Relaxed structures from a DFT study of H at the coincidence interface of Ir(111) with Ta-terminated WC-type TaN(0001)

They can include metastable forms and reference structures, such as a clean host or a free molecule. Learned potentials proposed many of the starting structures, and made any amorphous part.

A periodic cell (HIr96N39Ta52), relaxed in r2SCAN with the first 42 atoms held:
188
Lattice="10.8748 0 0 -5.4374 9.4178 0 -5.4374 3.1393 24.319" pbc="T T T"
N 0.795 2.905 20.418
N 3.692 3.577 20.423
N -1.303 5.081 20.423
N 1.629 5.771 20.401
N -6.347 6.482 20.418
N -0.437 7.926 20.418
N 2.497 8.655 20.423
N -4.267 4.31 20.462
N -3.405 7.219 20.454
N -5.475 9.406 20.454
N -2.546 10.105 20.454
N 0.405 10.814 20.462
N -7.564 11.607 20.462
Ta 5.283 3.018 21.908
Ta -2.583 3.983 21.908
Ta 0.355 4.648 21.879
Ta 3.238 5.229 21.879
Ta -4.751 5.972 21.906
Ta -1.693 6.804 21.905
Ta 1.294 7.435 21.879
Ta -6.691 8.131 21.905
Ta -3.809 8.91 21.89
Ta -0.793 9.563 21.906
Ta -8.689 10.312 21.908
Ta -5.882 11.196 21.906
Ta -3.043 11.796 21.905
Ir 1.629 5.771 24.042
Ir 0.355 3.316 24.122
Ir 3.125 3.526 24.098
Ir -1.063 5.597 24.098
Ir -6.483 5.896 24.122
Ir -5.123 8.137 24.125
Ir 0.139 8.101 24.122
Ir -8.05 8.189 24.098
Ir -2.482 8.158 24.125
Ir -3.821 10.435 24.125
Ir -3.694 5.772 24.177
Ir -6.584 10.38 24.177
Ir -1.148 10.579 24.177
Ir -2.432 3.304 24.312
Ir -5.079 3.487 24.312
Ir -9.352 10.521 24.312
Ir 3.027 1.807 2.13
Ir 5.732 1.826 2.094
Ir 0.285 1.899 2.135
Ir 8.431 1.879 2.094
Ir -1.119 4.218 2.099
Ir 1.651 4.2 2.086
Ir 4.347 4.168 2.099
Ir 7.036 4.19 2.095
Ir -2.503 6.543 2.13
Ir 0.257 6.539 2.086
Ir 5.654 6.544 2.136
Ir 2.979 6.576 2.086
Ir -1.053 8.871 2.136
Ir 1.657 8.927 2.098
Ir 4.363 8.964 2.13
Ir -3.808 8.91 2.2
Ir 4.362 1.048 4.327
Ir -1.085 1.083 4.327
Ir 7.078 1.058 4.309
Ir -2.451 3.43 4.309
Ir 0.274 3.441 4.316
Ir 2.982 3.419 4.322
Ir 5.696 3.409 4.309
Ir -3.829 5.765 4.326
Ir -1.085 5.776 4.321
Ir 1.629 5.771 4.305
Ir 4.324 5.763 4.316
Ir 0.288 8.11 4.317
Ir 2.989 8.12 4.322
Ir 1.63 1.076 4.355
Ir -5.179 8.121 4.355
Ir -2.44 8.119 4.355
Ir -1.092 2.629 6.525
Ir 4.327 2.65 6.521
Ir 7.066 2.633 6.502
Ir -2.425 4.997 6.522
Ir 5.711 4.988 6.525
Ir -3.799 7.339 6.545
Ir -5.176 9.69 6.545
Ir -2.452 9.706 6.545
Ir 0.266 9.7 6.524
Ir 2.984 9.671 6.521
Ir 1.614 2.649 6.55
Ir 0.278 4.991 6.559
Ir 2.98 4.994 6.558
Ir -1.07 7.347 6.551
Ir 1.627 7.332 6.558
Ir 4.341 7.322 6.55
Ir 8.413 1.798 8.691
Ir 2.959 1.862 8.745
Ir 5.668 1.884 8.691
Ir -1.055 4.175 8.739
Ir 4.354 4.248 8.74
Ir 7.114 4.218 8.69
Ir -2.425 6.576 8.744
Ir -3.809 8.912 8.745
Ir 1.586 8.895 8.74
Ir 4.351 8.88 8.745
Ir 0.251 1.812 8.766
Ir 1.641 4.199 8.794
Ir 0.261 6.548 8.794
Ir 2.985 6.569 8.794
Ir 5.747 6.56 8.766
Ir -1.114 8.947 8.767
Ir -2.42 3.337 10.851
Ir 5.761 3.485 10.852
Ir 1.543 10.496 10.852
Ir -3.696 5.735 11.01
Ir -2.449 8.164 11.05
Ir -6.617 10.402 11.008
Ir -1.115 10.597 11.008
Ir 0.339 3.354 11.063
Ir 3.093 3.532 11.109
Ir -1.045 5.625 11.109
Ir 4.368 5.866 11.064
Ir -5.134 8.108 11.05
Ir 0.179 8.099 11.064
Ir 2.837 8.161 11.11
Ir -3.842 10.463 11.051
Ir 1.629 5.772 11.184
H 7.067 2.632 13.074
Ta -0.457 1.762 13.293
Ta 2.377 2.364 13.293
Ta 5.233 3.041 13.282
Ta -2.538 4.016 13.282
Ta 0.353 4.648 13.328
Ta 3.239 5.229 13.328
Ta -4.732 5.97 13.293
Ta -1.696 6.829 13.294
Ta 1.292 7.437 13.328
Ta -6.669 8.122 13.293
Ta -3.809 8.911 13.282
Ta -0.8 9.583 13.293
Ta 2.192 10.257 13.283
N -3.404 7.222 14.737
N -5.473 9.403 14.738
N -2.55 10.105 14.737
N -2.102 2.166 14.755
N 0.793 2.9 14.783
N 3.692 3.576 14.773
N -4.259 4.342 14.755
N -1.304 5.081 14.773
N 1.628 5.771 14.804
N 4.532 6.481 14.783
N -0.44 7.93 14.783
N 2.497 8.655 14.773
N 0.373 10.805 14.756
Ta 2.464 2.383 16.167
Ta 5.392 3.104 16.16
Ta -2.563 3.845 16.16
Ta 0.371 4.569 16.18
Ta 3.298 5.282 16.18
Ta -4.656 6.011 16.167
Ta -1.724 6.741 16.167
Ta 1.217 7.461 16.18
Ta -6.73 8.189 16.167
Ta -3.809 8.91 16.156
Ta -0.875 9.627 16.167
Ta 2.057 10.363 16.16
Ta -5.897 11.093 16.166
N 0.792 2.873 17.6
N 3.723 3.582 17.599
N -4.234 4.316 17.598
N -1.314 5.051 17.599
N 1.629 5.771 17.601
N -6.318 6.495 17.6
N -3.398 7.219 17.598
N -0.463 7.944 17.6
N 2.477 8.679 17.599
N -5.479 9.4 17.598
N -2.55 10.111 17.598
N 0.382 10.838 17.598
N -7.575 11.575 17.598
Ta 5.391 3.103 19.037
Ta -2.564 3.847 19.037
Ta 0.369 4.57 19.023
Ta 3.299 5.281 19.023
Ta -4.657 6.008 19.034
Ta -1.726 6.739 19.031
Ta 1.218 7.463 19.023
Ta -6.731 8.191 19.031
Ta -3.809 8.91 19.034
Ta -0.871 9.627 19.034
Ta -8.817 10.364 19.037
Ta -5.898 11.096 19.034
Ta -2.97 11.8 19.031

A periodic cell (HIr96N39Ta52), relaxed in r2SCAN with the first 42 atoms held:
188
Lattice="10.8748 0 0 -5.4374 9.4178 0 -5.4374 3.1393 24.319" pbc="T T T"
N 0.795 2.905 20.418
N 3.692 3.577 20.423
N -1.303 5.081 20.423
N 1.629 5.771 20.401
N -6.347 6.482 20.418
N -0.437 7.926 20.418
N 2.497 8.655 20.423
N -4.267 4.31 20.462
N -3.405 7.219 20.454
N -5.475 9.406 20.454
N -2.546 10.105 20.454
N 0.405 10.814 20.462
N -7.564 11.607 20.462
Ta 5.283 3.018 21.908
Ta -2.583 3.983 21.908
Ta 0.355 4.648 21.879
Ta 3.238 5.229 21.879
Ta -4.751 5.972 21.906
Ta -1.693 6.804 21.905
Ta 1.294 7.435 21.879
Ta -6.691 8.131 21.905
Ta -3.809 8.91 21.89
Ta -0.793 9.563 21.906
Ta -8.689 10.312 21.908
Ta -5.882 11.196 21.906
Ta -3.043 11.796 21.905
Ir 1.629 5.771 24.042
Ir 0.355 3.316 24.122
Ir 3.125 3.526 24.098
Ir -1.063 5.597 24.098
Ir -6.483 5.896 24.122
Ir -5.123 8.137 24.125
Ir 0.139 8.101 24.122
Ir -8.05 8.189 24.098
Ir -2.482 8.158 24.125
Ir -3.821 10.435 24.125
Ir -3.694 5.772 24.177
Ir -6.584 10.38 24.177
Ir -1.148 10.579 24.177
Ir -2.432 3.304 24.312
Ir -5.079 3.487 24.312
Ir -9.352 10.521 24.312
Ir 3.028 1.802 2.129
Ir 5.734 1.82 2.094
Ir 0.287 1.895 2.135
Ir 8.432 1.874 2.094
Ir -1.117 4.213 2.101
Ir 1.652 4.196 2.086
Ir 4.349 4.162 2.098
Ir 7.038 4.185 2.095
Ir -2.503 6.538 2.129
Ir 0.258 6.533 2.087
Ir 5.656 6.538 2.136
Ir 2.98 6.57 2.087
Ir -1.052 8.865 2.135
Ir 1.659 8.922 2.099
Ir 4.364 8.959 2.129
Ir -3.807 8.905 2.2
Ir 4.364 1.04 4.326
Ir 7.08 1.049 4.31
Ir -1.083 1.075 4.327
Ir -2.449 3.422 4.311
Ir 0.274 3.432 4.318
Ir 2.984 3.41 4.319
Ir 5.697 3.4 4.31
Ir -3.826 5.756 4.328
Ir -1.085 5.767 4.321
Ir 1.63 5.762 4.306
Ir 4.327 5.753 4.318
Ir 0.289 8.102 4.318
Ir 2.991 8.112 4.322
Ir 1.631 1.068 4.354
Ir -5.178 8.112 4.355
Ir -2.438 8.11 4.354
Ir -1.089 2.616 6.529
Ir 1.617 2.638 6.548
Ir 4.331 2.64 6.523
Ir 7.069 2.623 6.502
Ir -2.422 4.984 6.527
Ir 5.715 4.977 6.528
Ir -3.796 7.328 6.545
Ir -1.069 7.334 6.55
Ir 4.344 7.31 6.549
Ir -5.173 9.68 6.543
Ir -2.451 9.697 6.544
Ir 0.265 9.688 6.524
Ir 2.982 9.658 6.521
Ir 0.28 4.978 6.562
Ir 2.984 4.981 6.56
Ir 1.628 7.317 6.556
Ir 2.966 1.849 8.747
Ir 8.42 1.784 8.689
Ir 5.676 1.869 8.693
Ir 4.365 4.229 8.75
Ir 7.12 4.201 8.699
Ir -2.424 6.562 8.744
Ir -3.809 8.899 8.746
Ir 1.589 8.882 8.739
Ir 4.354 8.866 8.74
Ir 0.256 1.796 8.768
Ir -1.061 4.155 8.755
Ir 1.644 4.184 8.79
Ir 0.263 6.527 8.786
Ir 5.753 6.545 8.764
Ir 2.988 6.554 8.794
Ir -1.113 8.937 8.767
Ir 1.548 10.482 10.849
Ir -2.419 3.296 10.888
Ir 5.776 3.466 10.873
Ir -3.692 5.721 11.008
Ir 0.161 8.057 11.021
Ir -6.608 10.377 10.998
Ir -1.108 10.574 11.008
Ir 0.348 3.343 11.063
Ir 3.087 3.512 11.082
Ir -1.045 5.607 11.107
Ir 4.371 5.841 11.052
Ir -5.133 8.086 11.054
Ir 2.842 8.134 11.078
Ir -2.453 8.152 11.051
Ir -3.845 10.447 11.058
Ir 1.63 5.754 11.194
H 0.887 9.189 13.123
Ta -0.421 1.77 13.284
Ta 2.39 2.38 13.293
Ta 5.285 3.021 13.288
Ta -2.582 4.002 13.286
Ta 0.341 4.641 13.329
Ta 3.25 5.216 13.323
Ta -4.746 5.984 13.285
Ta -1.694 6.823 13.295
Ta 1.312 7.401 13.32
Ta 4.176 8.147 13.29
Ta -3.833 8.902 13.286
Ta -0.9 9.602 13.315
Ta 2.248 10.411 13.274
N -2.117 2.203 14.741
N -4.265 4.327 14.738
N -3.41 7.225 14.736
N -5.474 9.412 14.739
N -2.547 10.105 14.736
N 0.795 2.909 14.788
N 3.693 3.581 14.779
N -1.306 5.087 14.779
N 1.627 5.778 14.79
N 4.527 6.489 14.776
N -0.454 7.926 14.791
N 2.513 8.669 14.777
N 0.377 10.849 14.762
Ta 2.464 2.391 16.169
Ta 5.389 3.112 16.163
Ta -2.564 3.857 16.162
Ta 0.368 4.575 16.18
Ta 3.298 5.287 16.177
Ta -4.66 6.014 16.162
Ta -1.727 6.745 16.168
Ta 1.217 7.471 16.174
Ta -6.733 8.198 16.165
Ta -3.813 8.914 16.158
Ta -0.873 9.633 16.172
Ta 2.055 10.373 16.157
Ta -5.896 11.103 16.164
N 0.792 2.877 17.6
N 3.721 3.587 17.6
N -4.236 4.322 17.6
N -1.314 5.056 17.6
N 1.628 5.777 17.598
N -6.32 6.501 17.598
N -3.401 7.223 17.597
N -0.463 7.949 17.599
N 2.473 8.685 17.595
N -5.48 9.405 17.597
N -2.552 10.115 17.599
N 0.382 10.841 17.599
N -7.574 11.581 17.598
Ta 5.391 3.105 19.039
Ta -2.565 3.849 19.038
Ta 0.369 4.573 19.023
Ta 3.298 5.284 19.022
Ta -4.659 6.011 19.033
Ta -1.726 6.741 19.032
Ta 1.218 7.465 19.021
Ta -6.732 8.194 19.03
Ta -3.81 8.912 19.034
Ta -0.872 9.629 19.035
Ta -8.817 10.367 19.036
Ta -5.899 11.099 19.034
Ta -2.971 11.802 19.032

A periodic cell (HIr96N39Ta52), relaxed in r2SCAN with the first 42 atoms held:
188
Lattice="10.8748 0 0 -5.4374 9.4178 0 -5.4374 3.1393 24.319" pbc="T T T"
N 0.795 2.905 20.418
N 3.692 3.577 20.423
N -1.303 5.081 20.423
N 1.629 5.771 20.401
N -6.347 6.482 20.418
N -0.437 7.926 20.418
N 2.497 8.655 20.423
N -4.267 4.31 20.462
N -3.405 7.219 20.454
N -5.475 9.406 20.454
N -2.546 10.105 20.454
N 0.405 10.814 20.462
N -7.564 11.607 20.462
Ta 5.283 3.018 21.908
Ta -2.583 3.983 21.908
Ta 0.355 4.648 21.879
Ta 3.238 5.229 21.879
Ta -4.751 5.972 21.906
Ta -1.693 6.804 21.905
Ta 1.294 7.435 21.879
Ta -6.691 8.131 21.905
Ta -3.809 8.91 21.89
Ta -0.793 9.563 21.906
Ta -8.689 10.312 21.908
Ta -5.882 11.196 21.906
Ta -3.043 11.796 21.905
Ir 1.629 5.771 24.042
Ir 0.355 3.316 24.122
Ir 3.125 3.526 24.098
Ir -1.063 5.597 24.098
Ir -6.483 5.896 24.122
Ir -5.123 8.137 24.125
Ir 0.139 8.101 24.122
Ir -8.05 8.189 24.098
Ir -2.482 8.158 24.125
Ir -3.821 10.435 24.125
Ir -3.694 5.772 24.177
Ir -6.584 10.38 24.177
Ir -1.148 10.579 24.177
Ir -2.432 3.304 24.312
Ir -5.079 3.487 24.312
Ir -9.352 10.521 24.312
Ir 3.028 1.805 2.129
Ir 5.733 1.824 2.095
Ir 0.286 1.898 2.136
Ir 8.432 1.877 2.094
Ir -1.118 4.216 2.1
Ir 1.652 4.198 2.088
Ir 4.348 4.166 2.1
Ir 7.037 4.188 2.095
Ir -2.503 6.541 2.129
Ir 0.258 6.536 2.088
Ir 5.655 6.542 2.136
Ir 2.979 6.574 2.087
Ir -1.052 8.869 2.136
Ir 1.658 8.925 2.099
Ir 4.364 8.963 2.13
Ir -3.808 8.909 2.201
Ir 4.364 1.046 4.328
Ir -1.085 1.079 4.328
Ir 7.08 1.054 4.31
Ir -2.45 3.427 4.31
Ir 0.274 3.438 4.321
Ir 2.985 3.415 4.322
Ir 5.698 3.405 4.311
Ir -3.826 5.761 4.327
Ir -1.085 5.773 4.321
Ir 1.631 5.768 4.308
Ir 4.327 5.759 4.32
Ir 0.289 8.108 4.319
Ir 2.99 8.117 4.322
Ir 1.631 1.073 4.355
Ir -5.178 8.117 4.355
Ir -2.438 8.115 4.354
Ir -1.089 2.624 6.53
Ir 4.331 2.647 6.525
Ir 7.07 2.628 6.505
Ir -2.42 4.99 6.527
Ir 5.715 4.984 6.527
Ir -3.796 7.334 6.541
Ir -5.175 9.686 6.543
Ir -2.45 9.703 6.544
Ir 0.267 9.696 6.527
Ir 2.983 9.666 6.525
Ir 1.617 2.645 6.551
Ir 0.281 4.986 6.563
Ir 2.984 4.99 6.561
Ir -1.068 7.342 6.55
Ir 1.627 7.327 6.563
Ir 4.343 7.317 6.55
Ir 8.414 1.791 8.699
Ir 2.96 1.856 8.742
Ir 5.672 1.878 8.698
Ir 4.367 4.24 8.749
Ir 7.118 4.207 8.697
Ir -2.423 6.572 8.741
Ir -3.809 8.905 8.741
Ir 1.587 8.897 8.747
Ir 4.352 8.874 8.74
Ir 0.253 1.803 8.771
Ir -1.06 4.167 8.751
Ir 1.644 4.194 8.794
Ir 0.262 6.542 8.795
Ir 2.988 6.563 8.797
Ir 5.753 6.553 8.765
Ir -1.113 8.942 8.767
Ir -2.411 3.31 10.878
Ir 5.779 3.486 10.882
Ir 1.532 10.491 10.874
Ir -3.693 5.734 10.997
Ir -5.127 8.102 11.045
Ir -2.445 8.154 11.039
Ir -6.608 10.386 11.011
Ir -1.119 10.588 11.006
Ir 0.347 3.351 11.058
Ir 3.098 3.51 11.058
Ir -1.047 5.622 11.099
Ir 4.371 5.87 11.074
Ir 0.179 8.087 11.07
Ir 2.842 8.149 11.08
Ir -3.838 10.452 11.052
Ir 1.631 5.766 11.191
Ta -0.446 1.789 13.285
Ta 2.425 2.297 13.283
Ta 5.285 3.025 13.29
Ta -2.607 3.974 13.281
H 1.962 4.048 13.281
Ta 0.266 4.686 13.324
Ta 3.287 5.269 13.329
Ta -4.717 5.989 13.291
Ta -1.715 6.831 13.293
Ta 1.305 7.447 13.326
Ta -6.682 8.152 13.287
Ta -3.82 8.885 13.281
Ta -0.783 9.569 13.286
Ta 2.181 10.325 13.284
N -2.123 2.188 14.736
N -4.267 4.32 14.744
N -3.407 7.223 14.747
N -5.476 9.407 14.736
N -2.547 10.11 14.722
N 0.4 10.817 14.738
N 0.776 2.875 14.801
N 3.723 3.579 14.793
N -1.314 5.087 14.775
N 1.617 5.797 14.808
N 4.526 6.48 14.77
N -0.439 7.934 14.78
N 2.497 8.663 14.774
Ta 2.467 2.386 16.163
Ta 5.393 3.105 16.164
Ta -2.567 3.849 16.161
Ta 0.367 4.57 16.177
Ta 3.297 5.284 16.178
Ta -4.658 6.01 16.166
Ta -1.728 6.744 16.168
Ta 1.216 7.468 16.179
Ta -6.732 8.194 16.164
Ta -3.811 8.912 16.155
Ta -0.87 9.628 16.163
Ta 2.058 10.366 16.16
Ta -5.901 11.095 16.164
N 0.794 2.874 17.597
N 3.722 3.586 17.598
N -4.236 4.319 17.6
N -1.316 5.052 17.598
N 1.628 5.771 17.598
N -6.319 6.498 17.598
N -3.4 7.221 17.598
N -0.465 7.946 17.599
N 2.477 8.681 17.599
N -5.479 9.402 17.596
N -2.55 10.112 17.595
N 0.382 10.838 17.6
N -7.574 11.578 17.599
Ta 5.391 3.103 19.039
Ta -2.564 3.847 19.038
Ta 0.368 4.571 19.021
Ta 3.298 5.282 19.022
Ta -4.658 6.009 19.034
Ta -1.726 6.74 19.031
Ta 1.218 7.463 19.023
Ta -6.731 8.192 19.03
Ta -3.809 8.911 19.033
Ta -0.872 9.627 19.033
Ta -8.817 10.365 19.038
Ta -5.898 11.097 19.034
Ta -2.971 11.801 19.029

A periodic cell (HIr96N39Ta52), relaxed in r2SCAN with the first 42 atoms held:
188
Lattice="10.8748 0 0 -5.4374 9.4178 0 -5.4374 3.1393 24.319" pbc="T T T"
N 0.795 2.905 20.418
N 3.692 3.577 20.423
N -1.303 5.081 20.423
N 1.629 5.771 20.401
N -6.347 6.482 20.418
N -0.437 7.926 20.418
N 2.497 8.655 20.423
N -4.267 4.31 20.462
N -3.405 7.219 20.454
N -5.475 9.406 20.454
N -2.546 10.105 20.454
N 0.405 10.814 20.462
N -7.564 11.607 20.462
Ta 5.283 3.018 21.908
Ta -2.583 3.983 21.908
Ta 0.355 4.648 21.879
Ta 3.238 5.229 21.879
Ta -4.751 5.972 21.906
Ta -1.693 6.804 21.905
Ta 1.294 7.435 21.879
Ta -6.691 8.131 21.905
Ta -3.809 8.91 21.89
Ta -0.793 9.563 21.906
Ta -8.689 10.312 21.908
Ta -5.882 11.196 21.906
Ta -3.043 11.796 21.905
Ir 1.629 5.771 24.042
Ir 0.355 3.316 24.122
Ir 3.125 3.526 24.098
Ir -1.063 5.597 24.098
Ir -6.483 5.896 24.122
Ir -5.123 8.137 24.125
Ir 0.139 8.101 24.122
Ir -8.05 8.189 24.098
Ir -2.482 8.158 24.125
Ir -3.821 10.435 24.125
Ir -3.694 5.772 24.177
Ir -6.584 10.38 24.177
Ir -1.148 10.579 24.177
Ir -2.432 3.304 24.312
Ir -5.079 3.487 24.312
Ir -9.352 10.521 24.312
Ir 3.034 1.816 2.127
Ir 5.739 1.838 2.093
Ir 0.292 1.91 2.133
Ir 8.438 1.892 2.092
Ir -1.112 4.23 2.099
Ir 1.658 4.211 2.087
Ir 4.353 4.18 2.096
Ir 7.042 4.202 2.093
Ir -2.498 6.555 2.13
Ir 0.263 6.551 2.088
Ir 2.984 6.586 2.085
Ir 5.659 6.555 2.135
Ir -1.046 8.884 2.136
Ir 1.664 8.94 2.098
Ir 4.369 8.975 2.129
Ir -3.802 8.921 2.2
Ir -1.076 1.101 4.323
Ir 4.372 1.068 4.33
Ir 7.088 1.077 4.309
Ir -2.442 3.45 4.309
Ir 2.995 3.438 4.317
Ir 5.704 3.429 4.306
Ir 0.284 3.459 4.315
Ir -3.82 5.784 4.326
Ir -1.076 5.794 4.32
Ir 1.639 5.79 4.305
Ir 4.334 5.779 4.315
Ir 0.299 8.13 4.321
Ir 2.999 8.139 4.319
Ir 1.641 1.094 4.351
Ir -5.17 8.138 4.353
Ir -2.43 8.137 4.355
Ir -1.079 2.656 6.518
Ir 1.631 2.673 6.545
Ir 4.342 2.677 6.525
Ir 7.076 2.661 6.499
Ir -2.412 5.022 6.523
Ir 5.724 5.013 6.527
Ir 4.354 7.345 6.547
Ir -3.787 7.361 6.545
Ir -1.055 7.372 6.549
Ir -5.162 9.711 6.536
Ir -2.437 9.731 6.542
Ir 0.279 9.727 6.529
Ir 2.993 9.698 6.52
Ir 0.296 5.019 6.556
Ir 2.997 5.02 6.56
Ir 1.642 7.361 6.562
Ir 0.282 1.847 8.733
Ir 8.425 1.84 8.683
Ir 2.981 1.888 8.744
Ir 5.69 1.922 8.703
Ir -1.039 4.211 8.734
Ir -3.746 4.252 8.698
Ir -2.403 6.609 8.738
Ir -3.79 8.939 8.741
Ir 4.363 8.911 8.731
Ir 1.665 4.23 8.788
Ir 4.378 4.271 8.754
Ir -5.112 6.592 8.774
Ir 0.28 6.583 8.795
Ir 3.002 6.597 8.791
Ir 1.599 8.942 8.755
Ir -1.098 8.98 8.764
Ir -2.395 3.375 10.861
Ir 5.792 3.553 10.899
Ir -6.545 10.494 10.875
Ir 1.563 10.557 10.885
Ir -3.669 5.791 10.998
Ir 0.218 8.151 11.045
Ir -1.101 10.632 11.012
Ir 0.363 3.392 11.055
Ir 3.106 3.564 11.095
Ir -1.016 5.683 11.065
Ir 4.372 5.926 11.112
Ir -5.133 8.156 11.051
Ir -2.426 8.2 11.066
Ir 2.881 8.206 11.085
Ir -3.828 10.493 11.055
Ir 1.654 5.806 11.188
H -7.047 9.834 12.958
Ta -0.434 1.805 13.273
Ta 2.391 2.36 13.289
Ta 5.275 3 13.287
Ta -2.608 3.933 13.291
Ta 0.336 4.655 13.32
Ta 3.227 5.191 13.336
Ta -4.73 5.921 13.291
Ta -1.727 6.778 13.29
Ta 1.283 7.437 13.324
Ta 4.186 8.01 13.313
Ta -3.85 8.89 13.285
Ta -0.842 9.549 13.284
Ta 2.089 10.312 13.317
N -2.143 2.179 14.745
N -3.42 7.198 14.735
N -2.563 10.086 14.732
N 0.389 10.788 14.738
N 0.778 2.887 14.769
N 3.687 3.553 14.784
N -4.276 4.289 14.755
N -1.321 5.062 14.773
N 1.616 5.755 14.799
N 4.521 6.447 14.79
N -0.455 7.911 14.775
N 2.477 8.622 14.789
N -5.469 9.363 14.759
Ta 2.457 2.367 16.165
Ta 5.381 3.087 16.166
Ta -2.572 3.83 16.164
Ta 0.359 4.556 16.176
Ta 3.288 5.26 16.184
Ta -4.665 5.988 16.168
Ta -1.735 6.723 16.165
Ta 1.206 7.445 16.179
Ta -6.74 8.173 16.172
Ta -3.817 8.893 16.157
Ta -0.883 9.609 16.163
Ta 2.048 10.345 16.169
Ta -5.908 11.078 16.158
N 0.785 2.861 17.596
N 3.716 3.57 17.601
N -4.242 4.304 17.603
N -1.32 5.04 17.599
N 1.621 5.76 17.601
N -6.323 6.483 17.603
N -3.405 7.208 17.598
N -0.472 7.933 17.598
N 2.469 8.668 17.602
N -5.486 9.391 17.597
N -2.556 10.101 17.597
N 0.375 10.825 17.601
N -7.578 11.563 17.599
Ta 5.388 3.096 19.04
Ta -2.567 3.841 19.039
Ta 0.365 4.564 19.022
Ta 3.295 5.275 19.024
Ta -4.66 6.002 19.035
Ta -1.729 6.734 19.03
Ta 1.215 7.457 19.023
Ta -6.734 8.185 19.032
Ta -3.812 8.905 19.034
Ta -0.875 9.621 19.033
Ta 2.055 10.358 19.039
Ta -5.901 11.091 19.032
Ta -2.974 11.794 19.03
